Relaxed crystal structures

LiCaSb (P63mc), relaxed in PBEsol:
{"group": "P6_3mc", "cell": {"a": 4.672, "c": 7.529}, "sites": [["Ca", "2a", 0, 0, 0], ["Li", "2b", "1/3", "2/3", 0.7173], ["Sb", "2b", "1/3", "2/3", 0.2683]]}

LiMgSb (P4/nmm), relaxed in r2SCAN:
{"group": "P4/nmm", "origin": 2, "cell": {"a": 4.515, "c": 7.176}, "sites": [["Mg", "2a", 0.75, 0.25, 0], ["Sb", "2c", 0.25, 0.25, 0.2465], ["Li", "2c", 0.25, 0.25, 0.6368]]}
